Relaxed point defects in Ba2BiScO6 (Fm-3m)

Each is one defect in a periodic cell, named by the atoms that it adds and removes. Nearby atoms may have rearranged, and its site needn't be the most stable one. Unless it was free, the lattice is the bulk crystal's, which may come from another functional.

One Ba vacancy (Ba11Bi6O36Sc6, charge -3, atomic moments summing to 1 μB), loosely relaxed in r2SCAN:
59
Lattice="8.383 4.1915 -4.1915 4.1915 -8.383 -4.1915 -4.1915 -4.1915 -8.383" pbc="T T T"
Ba 6.29 -6.31 -14.665
O 1.988 -8.106 -12.652
Bi 0.026 -12.554 -12.559
O 6.374 -8.538 -12.592
O 8.172 -6.28 -12.559
O 4.382 -6.209 -12.563
Sc 4.204 -4.195 -12.591
O 6.291 -4.007 -12.558
O 4.035 -2.089 -12.627
Bi 4.152 -8.419 -12.544
O -0.083 -8.261 -10.484
Ba 2.106 -6.34 -10.478
Ba 6.273 -6.295 -10.49
O 0.044 -4.332 -10.489
O 8.368 -4.238 -10.487
O 4.192 -4.144 -10.483
Ba 2.085 -2.083 -10.463
Ba 6.297 -2.064 -10.493
O 4.137 -0.117 -10.488
O 4.339 -8.299 -10.376
O -0.044 -2.202 -8.609
O 8.244 -2.091 -8.453
Bi 0.022 -8.404 -8.409
Sc 4.167 -8.416 -8.395
O 4.053 -6.277 -8.376
O -2.09 -4.414 -8.444
O 6.289 -4.345 -8.382
Sc -0.029 -4.183 -8.366
Bi 4.19 -4.188 -8.383
Sc 8.391 -4.183 -8.389
O 2.101 -4.068 -8.403
O 10.48 -4.067 -8.413
O 4.355 -2.096 -8.354
Sc 4.219 0.041 -8.425
O 2.104 -8.442 -8.291
O 0.14 -6.303 -8.338
O 8.549 -6.298 -8.345
O 6.292 0.07 -8.298
O 8.394 -4.105 -6.374
O 4.198 -8.373 -6.278
Ba 2.099 -6.289 -6.281
O 0.091 -4.223 -6.307
O 4.163 -4.21 -6.29
Ba 2.05 -2.082 -6.322
Ba 6.307 -2.097 -6.301
O 8.398 -0.028 -6.298
O 4.175 0.052 -6.293
Ba 6.293 2.105 -6.319
Ba 6.282 -6.281 -6.246
O 4.246 -6.285 -4.259
O 3.967 -2.096 -4.283
O 2.076 -4.347 -4.174
Bi -0.018 -4.162 -4.229
Sc 4.198 -4.217 -4.164
O 6.289 -0.168 -4.212
Bi 4.187 -0.015 -4.193
O 0.206 -2.088 -4.109
O 2.101 0.19 -4.12
Ba 2.1 -2.102 -2.102

One Bi vacancy (Ba12Bi5O36Sc6, charge -5), loosely relaxed in r2SCAN:
59
Lattice="8.383 4.1915 -4.1915 4.1915 -8.383 -4.1915 -4.1915 -4.1915 -8.383" pbc="T T T"
Ba 6.481 -6.479 -14.866
Bi 4.192 -8.399 -12.592
O 2.092 -8.34 -12.575
O 4.173 -6.319 -12.553
O 8.363 -6.275 -12.551
Sc 4.211 -4.213 -12.592
O 4.193 -2.27 -12.58
O 6.292 -8.389 -12.537
O 6.297 -4.211 -12.545
Ba 1.901 -10.675 -10.67
Ba 2.305 -1.884 -10.692
Ba 6.102 -1.89 -10.682
O 0.013 -8.362 -10.467
O 4.215 -8.371 -10.511
Ba 2.086 -6.29 -10.471
Ba 6.297 -6.281 -10.479
O 0.015 -4.217 -10.481
O 4.19 -4.233 -10.481
O 8.377 -4.211 -10.487
O 4.197 0.003 -10.305
Bi 0 -8.382 -8.382
O 2.086 -8.362 -8.407
Sc 4.172 -8.4 -8.405
O 0.011 -6.295 -8.403
O 4.184 -6.291 -8.43
O 8.377 -6.289 -8.408
O -1.914 -4.193 -8.386
Sc 0.035 -4.196 -8.38
O 2.129 -4.186 -8.382
Bi 4.193 -4.192 -8.382
O 6.254 -4.202 -8.385
Sc 8.348 -4.188 -8.388
O 10.298 -4.188 -8.383
O 0.011 -2.095 -8.361
O 8.364 -2.089 -8.368
Sc 4.211 0.017 -8.362
O 6.297 -0.016 -8.355
O 4.199 -2.093 -8.339
O 4.188 -8.386 -6.462
O 0.003 -4.169 -6.28
O 8.368 -4.163 -6.286
O 4.193 -4.149 -6.285
Ba 2.089 -2.104 -6.286
Ba 6.295 -2.097 -6.296
O 4.168 -0.016 -6.256
O 8.372 -0.028 -6.299
Ba 2.283 -6.492 -6.082
Ba 6.079 -6.493 -6.078
Ba 6.479 2.289 -6.097
O 4.192 -6.114 -4.188
Bi 0 -4.195 -4.194
O 2.086 -4.18 -4.224
Sc 4.172 -4.172 -4.175
O 0.025 -2.108 -4.211
O 4.208 -2.065 -4.208
O 2.091 0.008 -4.229
Bi 4.192 0.015 -4.177
O 6.292 -0.046 -4.192
Ba 1.901 -1.906 -1.899

One Bi vacancy (Ba12Bi5O36Sc6, charge -4, atomic moments summing to 0.9 μB), loosely relaxed in r2SCAN:
59
Lattice="8.383 4.1915 -4.1915 4.1915 -8.383 -4.1915 -4.1915 -4.1915 -8.383" pbc="T T T"
Ba 6.471 -6.472 -14.856
Bi 4.193 -8.395 -12.587
O 2.092 -8.346 -12.584
O 4.176 -6.315 -12.556
O 8.362 -6.288 -12.576
Sc 4.21 -4.221 -12.581
O 4.195 -2.253 -12.574
O 6.292 -8.402 -12.545
O 6.297 -4.208 -12.541
Ba 1.912 -10.665 -10.659
Ba 2.278 -1.911 -10.663
Ba 6.136 -1.918 -10.656
O 0.009 -8.383 -10.479
O 4.215 -8.373 -10.506
Ba 2.089 -6.292 -10.483
Ba 6.292 -6.289 -10.487
O 0.001 -4.213 -10.479
O 4.19 -4.226 -10.48
O 8.389 -4.22 -10.487
O 4.201 -0.003 -10.323
Bi -0.001 -8.388 -8.387
O 2.086 -8.361 -8.41
Sc 4.173 -8.389 -8.413
O 0.001 -6.295 -8.409
O 4.18 -6.289 -8.422
O 8.394 -6.288 -8.403
O -1.932 -4.195 -8.384
Sc 0.045 -4.195 -8.379
O 2.125 -4.184 -8.38
Bi 4.192 -4.192 -8.384
O 6.258 -4.204 -8.384
Sc 8.338 -4.188 -8.389
O 10.315 -4.187 -8.382
O -0.007 -2.096 -8.365
O 8.376 -2.088 -8.36
Sc 4.211 0.006 -8.354
O 6.297 -0.019 -8.354
O 4.204 -2.095 -8.345
O 4.183 -8.379 -6.444
O -0.009 -4.161 -6.28
O 4.193 -4.157 -6.287
O 8.382 -4.169 -6.288
Ba 2.09 -2.093 -6.281
Ba 6.293 -2.09 -6.285
O 4.167 -0.014 -6.26
O 8.376 -0.006 -6.287
Ba 2.246 -6.468 -6.109
Ba 6.108 -6.472 -6.105
Ba 6.471 2.282 -6.107
O 4.189 -6.133 -4.194
Bi 0 -4.188 -4.188
O 2.086 -4.181 -4.228
Sc 4.173 -4.163 -4.187
O 0.024 -2.096 -4.187
O 4.204 -2.07 -4.208
O 2.092 0.021 -4.222
Bi 4.192 0.01 -4.18
O 6.292 -0.038 -4.184
Ba 1.911 -1.911 -1.91

One interstitial O atom (Ba12Bi6O37Sc6, charge -2), loosely relaxed in r2SCAN:
61
Lattice="8.383 4.1915 -4.1915 4.1915 -8.383 -4.1915 -4.1915 -4.1915 -8.383" pbc="T T T"
Bi 8.332 -8.404 -16.726
Ba 6.239 -6.308 -14.713
O 4.228 -6.324 -12.69
O 2.074 -8.365 -12.567
Bi 4.17 -8.415 -12.579
O 8.35 -6.309 -12.647
Sc 4.119 -4.193 -12.578
O 6.265 -4.197 -12.568
Bi 8.36 -4.21 -12.559
O 6.272 -8.42 -12.536
O 4.198 -2.12 -12.529
Ba 6.18 -6.305 -10.638
Ba 2.067 -10.497 -10.467
O -0.004 -8.342 -10.462
O 4.138 -8.322 -10.479
Ba 2.034 -6.263 -10.492
O 8.351 -4.28 -10.46
O 4.201 -4.237 -10.46
O -0.033 -4.127 -10.432
Ba 6.297 -2.139 -10.434
O 4.18 -0.063 -10.435
Ba 2.174 -2.135 -10.302
O 2.077 -8.422 -8.361
Sc 4.228 -8.389 -8.386
O -0.012 -6.297 -8.351
O 7.186 -6.301 -8.373
Sc 8.354 -4.568 -8.363
Sc -0.011 -4.204 -8.355
O 2.091 -4.221 -8.389
O 10.471 -3.91 -8.374
Sc 4.179 -0.017 -8.354
O 6.254 -0.022 -8.399
Bi 8.369 -0.044 -8.385
O 4.134 -6.318 -8.319
O -2.122 -4.211 -8.349
Bi 4.207 -4.22 -8.342
O 6.256 -3.912 -8.336
O -0.042 -2.121 -8.252
O 4.122 -2.099 -8.289
O 8.381 -2.107 -8.348
Ba 6.363 2.08 -6.433
O 4.177 -8.418 -6.272
O 8.382 -4.359 -6.276
O 0.001 -4.247 -6.289
Ba 6.255 -2.088 -6.252
O 8.36 0.047 -6.28
O 4.193 0.074 -6.287
Ba 2.054 -6.324 -6.245
O 4.136 -4.228 -6.237
Ba 2.123 -2.093 -6.215
Ba 6.167 -6.311 -6.106
O -0.067 -2.137 -4.273
O 2.091 -4.181 -4.152
Sc 4.168 -4.118 -4.158
O 4.174 -2.052 -4.174
O 2.038 -0.323 -4.184
Bi 4.173 0.246 -4.172
O 5.333 2.09 -4.18
O 4.223 -6.277 -4.095
O 6.308 -0.305 -4.139
Ba 2.115 -2.073 -2.107

One interstitial O atom (Ba12Bi6O37Sc6, charge -3, atomic moments summing to 0.9 μB), loosely relaxed in r2SCAN:
61
Lattice="8.383 4.1915 -4.1915 4.1915 -8.383 -4.1915 -4.1915 -4.1915 -8.383" pbc="T T T"
Ba 6.242 -6.311 -14.707
O 4.245 -6.331 -12.699
O 8.353 -6.317 -12.678
O 2.081 -8.381 -12.583
Bi 4.17 -8.417 -12.575
Sc 4.144 -4.196 -12.576
O 6.275 -4.206 -12.584
Bi 8.36 -4.217 -12.562
O 6.265 -8.43 -12.535
O 4.227 -2.123 -12.536
Bi 4.132 -0.029 -12.541
Ba 6.194 -6.335 -10.637
Ba 2.07 -10.505 -10.465
O 0.011 -8.359 -10.462
O 4.102 -8.303 -10.483
Ba 2.019 -6.251 -10.512
O 8.333 -4.279 -10.466
O 4.243 -4.246 -10.455
Ba 6.297 -2.137 -10.445
O 4.141 -0.086 -10.449
O -0.06 -4.128 -10.346
Ba 2.154 -2.166 -10.308
Sc 4.203 -8.395 -8.392
O 7.151 -6.191 -8.377
Sc 8.351 -4.514 -8.364
O 2.101 -4.235 -8.391
O 10.481 -3.823 -8.396
O 6.253 -0.054 -8.443
Bi 8.367 -0.061 -8.38
Sc 4.174 -0.03 -8.367
O 2.067 -8.431 -8.345
O -0.012 -6.306 -8.349
O 4.118 -6.32 -8.317
O -2.127 -4.216 -8.304
Sc -0.009 -4.212 -8.341
Bi 4.22 -4.223 -8.338
O 6.244 -3.808 -8.309
O 4.072 -2.107 -8.289
O 8.382 -2.125 -8.326
O -0.032 -2.123 -8.211
O 4.215 0.087 -6.365
Ba 6.349 2.054 -6.436
O 4.185 -8.434 -6.273
Ba 2.059 -6.313 -6.266
O 8.396 -4.372 -6.266
O 0.03 -4.277 -6.272
O 8.351 0.048 -6.284
O 4.129 -4.261 -6.239
Ba 2.142 -2.09 -6.191
Ba 6.223 -2.064 -6.215
Ba 6.186 -6.331 -6.105
O -0.088 -2.155 -4.281
Sc 4.171 -4.147 -4.157
O 4.176 -2.144 -4.181
O 1.964 -0.306 -4.209
Bi 4.173 0.299 -4.173
O 5.361 2.195 -4.188
O 4.265 -6.294 -4.089
O 2.088 -4.209 -4.138
O 6.382 -0.278 -4.108
Ba 2.137 -2.056 -2.136

One interstitial Ba atom (Ba13Bi6O36Sc6, charge +2), loosely relaxed in r2SCAN:
61
Lattice="8.383 4.1915 -4.1915 4.1915 -8.383 -4.1915 -4.1915 -4.1915 -8.383" pbc="T T T"
Ba 6.297 -6.273 -14.68
Ba 2.087 -10.487 -13.327
O 4.136 -2.126 -12.757
Bi 4.252 -8.356 -12.56
O 6.322 -8.332 -12.644
O 4.275 -6.28 -12.6
O 8.402 -6.295 -12.627
Sc 4.195 -4.183 -12.611
O 6.301 -4.168 -12.568
Bi 4.15 -0.084 -12.538
O 2.119 -8.225 -12.371
Ba 6.352 -6.273 -10.836
O 4.233 -8.434 -10.478
O -0.04 -8.331 -10.482
Ba 2.111 -6.284 -10.51
O 8.45 -4.158 -10.523
O -0.15 -4.064 -10.529
O 4.122 -4.066 -10.539
Ba 2.045 -2.119 -10.498
Ba 6.306 -2.113 -10.493
O 4.157 -0.178 -10.463
Ba 2.095 -10.539 -10.158
O 4.06 -6.292 -8.668
O 8.567 -6.314 -8.622
O 6.302 -4.058 -8.64
Bi 4.157 -4.157 -8.458
Sc 8.46 -4.134 -8.471
Sc 4.155 -8.46 -8.441
Bi 0.02 -8.358 -8.409
O 2.124 -8.449 -8.372
O 0.087 -6.282 -8.432
O 2.093 -4.204 -8.372
O 10.471 -4.211 -8.396
O 8.458 -2.126 -8.352
Sc 4.213 -0.073 -8.403
O 6.309 -0.044 -8.408
Bi 8.417 -0.039 -8.375
Sc 0.079 -4.276 -8.327
O 4.151 -2.113 -8.269
O -2.084 -4.378 -8.186
O 0.189 -2.115 -8.226
Ba 6.309 -6.314 -7.668
O 4.391 -8.154 -6.277
Ba 2.168 -6.302 -6.306
O 4.403 -4.447 -6.328
O 8.2 -4.385 -6.294
O 0.042 -4.236 -6.269
Ba 6.319 -2.155 -6.318
Ba 2.099 -2.116 -6.303
O 8.42 -0.061 -6.304
O 4.264 -0.02 -6.349
Ba 6.29 2.033 -6.305
O 2.124 -0.205 -4.409
O 4.228 -2.147 -4.268
Bi 4.265 -0.085 -4.27
O 2.124 -4.164 -4.248
O 6.322 -0.103 -4.2
Sc 4.136 -4.143 -4.15
O -0.034 -2.118 -4.132
O 4.06 -6.325 -3.911
Ba 2.098 -2.072 -2.103

One interstitial Sc atom (Ba12Bi6O36Sc7, charge +3), loosely relaxed in r2SCAN:
61
Lattice="8.383 4.1915 -4.1915 4.1915 -8.383 -4.1915 -4.1915 -4.1915 -8.383" pbc="T T T"
Ba 6.261 -6.324 -14.689
O 4.059 -2.092 -12.652
O 6.301 -8.49 -12.596
O 4.322 -6.263 -12.585
O 8.256 -6.329 -12.642
Bi 8.276 -4.272 -12.634
Sc 4.179 -4.214 -12.599
Bi 4.222 -8.339 -12.518
O 6.221 -4.102 -12.481
Bi 4.192 -0.025 -12.532
O 2.142 -8.174 -12.366
O -0.233 -8.406 -10.498
Ba 6.301 -6.289 -10.49
O 8.289 -4.344 -10.495
O 4.07 -4.201 -10.472
O 0.14 -4.132 -10.461
Ba 2.117 -2.069 -10.452
Ba 6.144 -2.102 -10.485
O 4.247 -0.023 -10.467
Ba 2.129 -10.474 -10.428
O 4.272 -8.285 -10.396
Ba 2.123 -6.215 -10.41
O -0.09 -6.306 -8.528
O -2.111 -4.279 -8.488
O 6.273 -4.338 -8.46
O 2.023 -8.449 -8.433
Sc 4.196 -8.361 -8.362
Sc -0.023 -4.135 -8.4
Bi 4.204 -4.139 -8.398
O 10.484 -3.968 -8.378
O 8.19 -2.117 -8.434
O 8.548 -6.26 -8.338
Sc 8.355 -4.213 -8.341
O -0.078 -2.063 -8.314
O 4.288 -2.082 -8.341
Sc 4.208 0.012 -8.347
O 6.315 0.125 -8.282
O 2.102 -4.13 -8.185
O 3.988 -6.214 -8.018
Ba 1.263 -6.477 -6.477
Ba 6.632 -6.301 -6.304
O -0.177 -4.204 -6.309
O 8.338 -4.174 -6.26
Ba 2.099 -2.061 -6.28
Ba 6.348 -2.053 -6.293
O 4.12 0.032 -6.272
O 8.599 -0.031 -6.35
Ba 6.255 2.091 -6.295
O 4.039 -8.026 -6.226
O 4.537 -4.157 -6.217
Sc 3.715 -5.897 -5.887
O 2.278 -4.635 -4.666
O 6.292 -0.121 -4.296
O 4.541 -6.226 -4.162
Bi 0.029 -4.207 -4.223
O 0.178 -2.092 -4.169
Bi 4.209 0.032 -4.188
O 4.008 -2.047 -4.136
O 2.09 0.172 -4.061
Sc 4.327 -3.99 -4.025
Ba 2.076 -2.054 -2.045

One interstitial Sc atom (Ba12Bi6O36Sc7, charge +2, atomic moments summing to 1 μB), loosely relaxed in r2SCAN:
61
Lattice="8.383 4.1915 -4.1915 4.1915 -8.383 -4.1915 -4.1915 -4.1915 -8.383" pbc="T T T"
Ba 6.236 -6.315 -14.69
O 8.213 -6.322 -12.661
O 6.294 -8.525 -12.613
O 4.362 -6.265 -12.556
Bi 8.276 -4.262 -12.642
Sc 4.175 -4.209 -12.584
O 4.023 -2.085 -12.627
Bi 4.219 -8.335 -12.513
Bi 4.198 -0.016 -12.533
O 6.226 -4.068 -12.427
O 2.153 -8.128 -12.319
O -0.294 -8.418 -10.51
Ba 6.308 -6.285 -10.502
O 8.338 -4.369 -10.502
O 0.159 -4.137 -10.473
Ba 6.155 -2.091 -10.472
O 4.269 -0.024 -10.466
Ba 2.136 -10.477 -10.41
O 4.302 -8.285 -10.399
Ba 2.125 -6.199 -10.396
O 4.042 -4.186 -10.45
Ba 2.119 -2.068 -10.449
O -0.064 -6.306 -8.555
O -2.116 -4.337 -8.556
O 2.009 -8.432 -8.473
O 6.278 -4.397 -8.513
Sc 4.187 -8.336 -8.355
Sc 8.353 -4.214 -8.353
Sc -0.035 -4.142 -8.402
Bi 4.215 -4.135 -8.381
O 8.137 -2.183 -8.449
O 8.585 -6.275 -8.332
O 10.489 -3.947 -8.342
O -0.106 -2.062 -8.32
O 4.314 -2.077 -8.326
Sc 4.205 0.019 -8.349
O 6.265 0.145 -8.257
O 2.102 -4.081 -8.17
O 3.944 -6.198 -8.024
Ba 1.275 -6.444 -6.457
O -0.257 -4.234 -6.385
Ba 6.651 -6.309 -6.32
O 8.322 -4.174 -6.258
Ba 2.073 -2.059 -6.27
Ba 6.363 -2.04 -6.3
O 4.087 0.035 -6.274
Ba 6.269 2.098 -6.299
O 4.003 -8.024 -6.225
O 4.665 -4.18 -6.236
O 8.541 -0.046 -6.238
Sc 3.761 -5.901 -5.889
O 2.471 -4.737 -4.765
O 6.282 -0.165 -4.287
O 4.658 -6.248 -4.177
Bi 0.008 -4.184 -4.203
O 3.947 -2.059 -4.157
Bi 4.202 0.018 -4.193
O 0.104 -1.969 -4.109
O 2.092 0.21 -4.052
Sc 4.338 -3.999 -4.036
Ba 2.05 -2.072 -2.052

One interstitial Bi atom (Ba12Bi7O36Sc6, charge +5), loosely relaxed in r2SCAN:
61
Lattice="8.383 4.1915 -4.1915 4.1915 -8.383 -4.1915 -4.1915 -4.1915 -8.383" pbc="T T T"
Ba 6.286 -6.283 -14.678
O 6.26 -8.679 -12.556
O 2.085 -8.272 -12.633
O 4.378 -6.352 -12.625
O 8.264 -6.317 -12.599
Sc 4.234 -4.272 -12.633
O 6.276 -4.104 -12.622
Bi 4.188 -8.388 -12.544
O 4.039 -2.195 -12.543
Bi 4.096 -0.122 -12.497
O 0.258 -3.932 -10.578
Ba 6.287 -2.067 -10.573
Ba 2.016 -10.506 -10.463
O 4.234 -8.47 -10.459
O -0.008 -8.337 -10.492
Ba 2.127 -6.346 -10.459
Ba 6.308 -6.311 -10.545
O 8.294 -4.159 -10.546
O 4.345 -4.301 -10.43
O 4.203 -0.122 -10.431
Ba 2.495 -2.212 -10.345
O -0.39 -2.093 -8.882
Sc 8.518 -3.981 -8.604
O 0.062 -6.258 -8.463
O 8.981 -6.31 -8.516
O -2.172 -4.281 -8.456
O 10.463 -3.967 -8.464
O 8.169 -2.054 -8.5
O 2.067 -8.495 -8.422
Bi -0.035 -8.399 -8.435
Sc 4.077 -8.414 -8.384
Bi 4.195 -4.256 -8.35
Sc -0.043 -4.235 -8.398
O 2.081 -4.066 -8.38
O 4.5 -2.198 -8.411
Sc 4.217 -0.005 -8.387
O 6.282 0.16 -8.392
O 3.981 -6.331 -8.302
O 6.523 -4.753 -8.019
Bi 7.813 -6.182 -6.884
Ba 1.9 -6.207 -6.378
O 8.602 -4.293 -6.391
O -0.055 -4.068 -6.366
Ba 6.37 -2.172 -6.367
Ba 6.358 2.079 -6.407
O 4.053 -8.498 -6.267
O 4.065 -4.12 -6.252
Ba 2.084 -2.162 -6.293
O 4.102 -0.08 -6.327
O 8.39 -0.028 -6.319
Ba 5.262 -6.329 -5.921
Bi 4.354 -0.171 -4.323
O 2.047 -4.352 -4.249
Bi -0.018 -4.14 -4.222
O 0.192 -2.045 -4.181
O 6.365 -0.41 -4.247
Sc 4.083 -4.124 -4.093
O 3.838 -2.106 -4.096
O 4.098 -6.325 -3.873
O 2.408 0.652 -3.845
Ba 2.008 -2.114 -2.044

One interstitial Bi atom (Ba12Bi7O36Sc6, charge +3), loosely relaxed in r2SCAN:
61
Lattice="8.383 4.1915 -4.1915 4.1915 -8.383 -4.1915 -4.1915 -4.1915 -8.383" pbc="T T T"
Ba 6.303 -6.272 -14.94
O 4.052 -6.269 -12.766
O 8.577 -6.257 -12.752
O 6.293 -4.01 -12.765
O 6.305 -8.56 -12.72
Bi 4.169 -8.403 -12.565
Sc 4.147 -4.123 -12.633
O 2.082 -8.406 -12.496
Bi 4.177 -0.051 -12.546
O 4.131 -2.124 -12.425
Ba 6.321 -6.269 -11.723
Ba 2.079 -10.517 -10.455
O 0.051 -8.296 -10.493
Ba 2.147 -6.281 -10.48
O 8.225 -4.353 -10.479
Ba 2.064 -2.08 -10.451
Ba 6.303 -2.12 -10.506
O 4.215 0.015 -10.47
O 4.397 -8.144 -10.441
O 4.399 -4.42 -10.387
O 0.074 -4.252 -10.425
Bi 6.235 -6.31 -8.962
Bi 0.06 -8.311 -8.418
O 2.134 -8.294 -8.378
O -2.097 -4.246 -8.357
O 2.091 -4.169 -8.392
O 10.448 -4.201 -8.377
O 4.288 -2.077 -8.398
O 8.358 -2.109 -8.37
Sc 4.266 -0.054 -8.43
Sc 4.113 -8.479 -8.294
O 0.071 -6.264 -8.282
Sc 0.008 -4.219 -8.337
Bi 4.135 -4.121 -8.31
Sc 8.436 -4.129 -8.337
O -0.038 -2.109 -8.267
O 6.284 -0.002 -8.328
O 8.287 -6.299 -8.139
O 6.282 -4.299 -8.094
O 4.274 -6.291 -8.044
Ba 2.105 -6.258 -6.259
O -0.001 -4.222 -6.264
O 8.383 -4.219 -6.267
Ba 2.075 -2.062 -6.269
Ba 6.304 -2.11 -6.269
O 8.336 0.096 -6.297
Ba 6.228 2.091 -6.283
O 4.116 -8.528 -6.238
O 4.104 -4.101 -6.24
O 4.015 0.168 -6.216
Ba 6.283 -6.312 -5.857
O 0.015 -2.079 -4.284
O 4.162 -6.305 -4.186
Bi -0.014 -4.177 -4.19
O 2.082 -4.22 -4.153
Sc 4.173 -4.16 -4.166
O 4.155 -2.098 -4.209
O 6.3 0.041 -4.18
Bi 4.25 -0.061 -4.118
O 2.088 0.09 -3.887
Ba 2.102 -2.095 -2.087

One interstitial Bi atom (Ba12Bi7O36Sc6, charge +4, atomic moments summing to 0.9 μB), loosely relaxed in r2SCAN:
61
Lattice="8.383 4.1915 -4.1915 4.1915 -8.383 -4.1915 -4.1915 -4.1915 -8.383" pbc="T T T"
Ba 6.299 -6.276 -14.674
O 2.123 -8.397 -12.703
O 4.31 -6.318 -12.598
O 8.288 -6.311 -12.602
Sc 4.225 -4.245 -12.628
O 6.283 -4.122 -12.635
O 6.299 -8.545 -12.548
Bi 4.219 -8.361 -12.531
O 4.105 -2.167 -12.541
Bi 4.128 -0.093 -12.514
Ba 6.285 -2.072 -10.562
Ba 2.04 -10.51 -10.514
O 4.221 -8.459 -10.465
O 0.023 -8.334 -10.502
Ba 2.115 -6.319 -10.478
Ba 6.308 -6.296 -10.496
O 4.334 -4.248 -10.463
O 8.31 -4.178 -10.53
O 0.227 -4.018 -10.538
Ba 2.515 -2.185 -10.375
O 4.228 -0.109 -10.447
O -0.036 -2.101 -8.654
Sc 8.474 -4.039 -8.56
O -2.138 -4.201 -8.504
O 8.201 -2.079 -8.463
O 2.069 -8.499 -8.42
Bi -0.026 -8.411 -8.437
Sc 4.107 -8.45 -8.419
O 0.044 -6.278 -8.44
O 3.944 -6.331 -8.405
O 8.845 -6.289 -8.427
Sc -0.012 -4.244 -8.376
Bi 4.22 -4.236 -8.378
O 2.102 -4.103 -8.406
O 10.459 -4.032 -8.445
O 4.438 -2.156 -8.41
Sc 4.227 0.007 -8.389
O 6.293 0.141 -8.395
O 6.406 -4.616 -8.09
Bi 7.792 -6.19 -6.643
Ba 1.853 -6.236 -6.362
O 8.625 -4.247 -6.353
Ba 6.326 2.06 -6.354
O 4.014 -8.563 -6.283
O -0.042 -4.144 -6.34
O 4.033 -4.098 -6.271
Ba 2.098 -2.162 -6.32
Ba 6.328 -2.159 -6.335
O 4.147 -0.04 -6.326
O 8.386 -0.019 -6.31
Ba 5.11 -6.353 -6.121
Bi 4.276 -0.126 -4.298
O 2.056 -4.334 -4.225
Bi -0.014 -4.16 -4.205
O 0.172 -2.074 -4.228
O 6.326 -0.263 -4.241
Sc 4.105 -4.156 -4.113
O 3.986 -2.132 -4.127
O 2.252 0.414 -3.952
O 4.094 -6.325 -3.917
Ba 2.031 -2.096 -2.079

One interstitial Bi atom (Ba12Bi7O36Sc6, charge +2, atomic moments summing to 0.9 μB), loosely relaxed in r2SCAN:
61
Lattice="8.383 4.1915 -4.1915 4.1915 -8.383 -4.1915 -4.1915 -4.1915 -8.383" pbc="T T T"
Ba 6.305 -6.282 -14.934
O 6.293 -8.545 -12.773
O 4.071 -6.273 -12.772
O 8.579 -6.248 -12.775
O 6.312 -4.001 -12.758
Bi 4.173 -8.401 -12.562
Sc 4.171 -4.124 -12.623
Bi 4.171 -0.059 -12.551
O 2.091 -8.418 -12.479
O 4.148 -2.124 -12.395
Ba 6.337 -6.27 -11.711
Ba 2.086 -10.519 -10.459
O 0.046 -8.318 -10.496
Ba 2.136 -6.278 -10.492
O 8.246 -4.339 -10.48
Ba 2.04 -2.091 -10.467
Ba 6.31 -2.115 -10.505
O 4.22 0.043 -10.485
O 4.411 -8.136 -10.444
O 4.403 -4.433 -10.395
O 0.076 -4.239 -10.362
Bi 6.25 -6.344 -8.939
Bi 0.063 -8.31 -8.424
O 2.129 -8.298 -8.395
O -2.101 -4.249 -8.36
O 2.097 -4.151 -8.367
O 10.439 -4.199 -8.356
O 4.29 -2.082 -8.439
O 8.344 -2.098 -8.351
Sc 4.261 -0.055 -8.428
Sc 4.106 -8.479 -8.288
O 0.086 -6.263 -8.275
Sc 0.014 -4.22 -8.34
Bi 4.142 -4.127 -8.319
Sc 8.425 -4.126 -8.338
O 6.287 0.007 -8.325
O -0.029 -2.104 -8.243
O 8.26 -6.209 -8.106
O 6.27 -4.288 -8.112
O 4.254 -6.284 -8.045
O 3.959 0.199 -6.367
Ba 2.102 -6.258 -6.259
O -0.01 -4.233 -6.255
O 8.347 -4.191 -6.258
Ba 2.092 -2.053 -6.269
Ba 6.303 -2.114 -6.26
O 8.357 0.12 -6.298
Ba 6.204 2.064 -6.271
O 4.051 -8.567 -6.232
O 4.116 -4.092 -6.249
Ba 6.315 -6.316 -5.853
O 0.026 -2.079 -4.302
O 4.16 -6.322 -4.215
Bi -0.011 -4.175 -4.186
O 2.082 -4.247 -4.165
Sc 4.176 -4.18 -4.17
O 4.157 -2.179 -4.186
O 6.379 0.027 -4.15
Bi 4.267 -0.08 -4.133
O 1.995 0.118 -3.809
Ba 2.125 -2.086 -2.097

O in place of one Ba atom (Ba11Bi6O37Sc6, charge -2), loosely relaxed in r2SCAN:
60
Lattice="8.383 4.1915 -4.1915 4.1915 -8.383 -4.1915 -4.1915 -4.1915 -8.383" pbc="T T T"
Ba 6.234 -6.249 -14.682
O 8.693 -7.237 -14.273
O 6.322 -8.345 -12.725
O 4.221 -6.278 -12.651
Bi 4.199 -8.397 -12.558
O 2.108 -8.275 -12.551
Sc 4.214 -4.189 -12.577
O 4.191 -2.093 -12.52
O 6.297 -4.179 -12.431
O 8.359 -6.225 -12.03
O 4.343 -0.257 -10.568
O -0.187 -8.413 -10.461
O 4.39 -8.25 -10.484
Ba 2.088 -6.315 -10.469
O 4.086 -4.262 -10.478
O 0.163 -4.117 -10.477
Ba 2.106 -2.087 -10.462
Ba 6.357 -2.117 -10.483
Ba 6.266 -6.262 -10.427
O 8.492 -3.963 -10.444
O -2.076 -4.246 -8.637
O -0.005 -6.28 -8.481
O 8.438 -6.271 -8.465
O 6.309 -4.191 -8.472
O 4.196 -2.086 -8.456
Bi 0.036 -8.405 -8.371
Sc 4.164 -8.422 -8.439
O 2.116 -8.269 -8.419
Sc -0.026 -4.165 -8.356
Bi 4.196 -4.175 -8.373
Sc 8.417 -4.164 -8.389
O 0.122 -2.097 -8.408
O 4.213 -6.277 -8.292
O 2.094 -4.196 -8.284
O 10.517 -4.167 -8.264
O 8.387 -2.086 -8.255
Sc 4.237 0.104 -8.347
O 6.307 -0.072 -8.126
O 4.065 -8.509 -6.358
Ba 2.098 -6.259 -6.32
Ba 6.315 -6.258 -6.284
O -0.03 -4.368 -6.295
O 8.306 -4.254 -6.292
O 4.293 -4.088 -6.274
Ba 2.091 -2.11 -6.29
Ba 6.296 -2.108 -6.27
O 4.055 -0.129 -6.26
O 8.529 0.088 -6.277
Ba 6.331 2.089 -6.282
O 4.166 -6.296 -4.468
Bi 4.232 -8.365 -4.307
O 2.11 -4.223 -4.292
O 6.302 -0.02 -4.315
Bi -0.013 -4.165 -4.212
O 0.142 -2.089 -4.214
Bi 4.197 -0.003 -4.182
Sc 4.235 -4.243 -4.142
O 4.17 -2.11 -4.085
O 2.102 0.062 -4.053
Ba 2.124 -2.125 -2.119
